Relaxed structures: V5RuSi2

In V5RuSi2, one Si atom in 8 was replaced by Al or Ge. All runs used one cell of 32 atoms, in which the atoms and the lattice relaxed.

V5RuSi2 (P-4m2), relaxed in HSE06:
{"group": "P-4m2", "cell": {"a": 4.623, "c": 4.683}, "sites": [["Ru", "1d", 0, 0, 0.5], ["Si", "2g", 0, 0.5, 0.7586], ["V", "1a", 0, 0, 0], ["V", "4k", 0.2518, 0.5, 0.2479]]}

Al substituting for Si in V5RuSi2 (P-4m2), 1 in 8, relaxed in r2SCAN:
{"group": "Imm2", "cell": {"a": 9.308, "b": 9.311, "c": 9.435}, "sites": [["Al", "2b", 0, 0.5, 0.623], ["Ru", "4d", 0, 0.2483, 0.7501], ["Ru", "4d", 0, 0.2503, 0.25], ["Si", "2a", 0, 0, 0.1208], ["Si", "2a", 0, 0, 0.6212], ["Si", "2b", 0, 0.5, 0.1209], ["Si", "8e", 0.2497, 0.2499, 0.8788], ["V", "4c", 0.1258, 0, 0.3754], ["V", "4c", 0.126, 0, 0.876], ["V", "4c", 0.1264, 0.5, 0.3728], ["V", "4c", 0.1267, 0.5, 0.8783], ["V", "4d", 0, 0.248, 0.4995], ["V", "4d", 0, 0.2502, 0.9998], ["V", "8e", 0.2473, 0.1249, 0.1243], ["V", "8e", 0.25, 0.1245, 0.6243]]}

Al substituting for Si in V5RuSi2 (P-4m2), 1 in 8, relaxed in PBEsol:
{"group": "Imm2", "cell": {"a": 9.254, "b": 9.258, "c": 9.404}, "sites": [["Al", "2b", 0, 0.5, 0.6229], ["Ru", "4d", 0, 0.2483, 0.7501], ["Ru", "4d", 0, 0.2503, 0.2501], ["Si", "2a", 0, 0, 0.1208], ["Si", "2a", 0, 0, 0.6212], ["Si", "2b", 0, 0.5, 0.1209], ["Si", "8e", 0.2498, 0.2499, 0.8789], ["V", "4c", 0.1257, 0, 0.3752], ["V", "4c", 0.1259, 0, 0.8758], ["V", "4c", 0.1262, 0.5, 0.3725], ["V", "4c", 0.1265, 0.5, 0.8781], ["V", "4d", 0, 0.2478, 0.4996], ["V", "4d", 0, 0.2502, 0.9999], ["V", "8e", 0.2473, 0.125, 0.1246], ["V", "8e", 0.2499, 0.1246, 0.6245]]}

Al substituting for Si in V5RuSi2 (P-4m2), 1 in 8, relaxed in HSE06:
{"group": "Imm2", "cell": {"a": 9.268, "b": 9.268, "c": 9.388}, "sites": [["Al", "2b", 0, 0.5, 0.6227], ["Ru", "4d", 0, 0.2482, 0.7501], ["Ru", "4d", 0, 0.2502, 0.25], ["Si", "2a", 0, 0, 0.1202], ["Si", "2a", 0, 0, 0.6206], ["Si", "2b", 0, 0.5, 0.1205], ["Si", "8e", 0.2497, 0.2499, 0.8793], ["V", "4c", 0.1262, 0, 0.3757], ["V", "4c", 0.1263, 0, 0.8764], ["V", "4c", 0.1267, 0.5, 0.3735], ["V", "4c", 0.1269, 0.5, 0.8785], ["V", "4d", 0, 0.2483, 0.4995], ["V", "4d", 0, 0.2502, 0.9998], ["V", "8e", 0.2475, 0.1245, 0.1239], ["V", "8e", 0.25, 0.3758, 0.124]]}

Ge substituting for Si in V5RuSi2 (P-4m2), 1 in 8, relaxed in r2SCAN:
{"group": "Imm2", "cell": {"a": 9.298, "b": 9.309, "c": 9.426}, "sites": [["Ge", "2b", 0, 0.5, 0.6211], ["Ru", "4d", 0, 0.2472, 0.7508], ["Ru", "4d", 0, 0.2499, 0.25], ["Si", "2a", 0, 0, 0.1214], ["Si", "2a", 0, 0, 0.6213], ["Si", "2b", 0, 0.5, 0.1208], ["Si", "8e", 0.25, 0.25, 0.8789], ["V", "4c", 0.1257, 0, 0.3759], ["V", "4c", 0.1259, 0, 0.8759], ["V", "4c", 0.1262, 0.5, 0.8772], ["V", "4c", 0.1264, 0.5, 0.3732], ["V", "4d", 0, 0.2477, 0.4996], ["V", "4d", 0, 0.2498, 0.0002], ["V", "8e", 0.2483, 0.1251, 0.1243], ["V", "8e", 0.2497, 0.3755, 0.1243]]}

Ge substituting for Si in V5RuSi2 (P-4m2), 1 in 8, relaxed in PBEsol:
{"group": "Imm2", "cell": {"a": 9.244, "b": 9.254, "c": 9.393}, "sites": [["Ge", "2b", 0, 0.5, 0.6209], ["Ru", "4d", 0, 0.2475, 0.7508], ["Ru", "4d", 0, 0.2498, 0.25], ["Si", "2a", 0, 0, 0.1212], ["Si", "2a", 0, 0, 0.6212], ["Si", "2b", 0, 0.5, 0.1208], ["Si", "8e", 0.25, 0.25, 0.8789], ["V", "4c", 0.1256, 0, 0.3756], ["V", "4c", 0.1258, 0, 0.8756], ["V", "4c", 0.1261, 0.5, 0.8769], ["V", "4c", 0.1262, 0.5, 0.373], ["V", "4d", 0, 0.2478, 0.4997], ["V", "4d", 0, 0.2498, 0.0003], ["V", "8e", 0.2483, 0.1251, 0.1246], ["V", "8e", 0.2497, 0.3755, 0.1245]]}

Ge substituting for Si in V5RuSi2 (P-4m2), 1 in 8, relaxed in HSE06:
{"group": "Imm2", "cell": {"a": 9.257, "b": 9.264, "c": 9.379}, "sites": [["Ge", "2b", 0, 0.5, 0.6209], ["Ru", "4d", 0, 0.2474, 0.7507], ["Ru", "4d", 0, 0.2499, 0.25], ["Si", "2a", 0, 0, 0.121], ["Si", "2a", 0, 0, 0.6209], ["Si", "2b", 0, 0.5, 0.1204], ["Si", "8e", 0.25, 0.25, 0.8792], ["V", "4c", 0.1261, 0, 0.3763], ["V", "4c", 0.1263, 0, 0.8763], ["V", "4c", 0.1267, 0.5, 0.8775], ["V", "4c", 0.1269, 0.5, 0.3736], ["V", "4d", 0, 0.2477, 0.4996], ["V", "4d", 0, 0.2498, 0.0002], ["V", "8e", 0.2483, 0.125, 0.1239], ["V", "8e", 0.2497, 0.3757, 0.124]]}
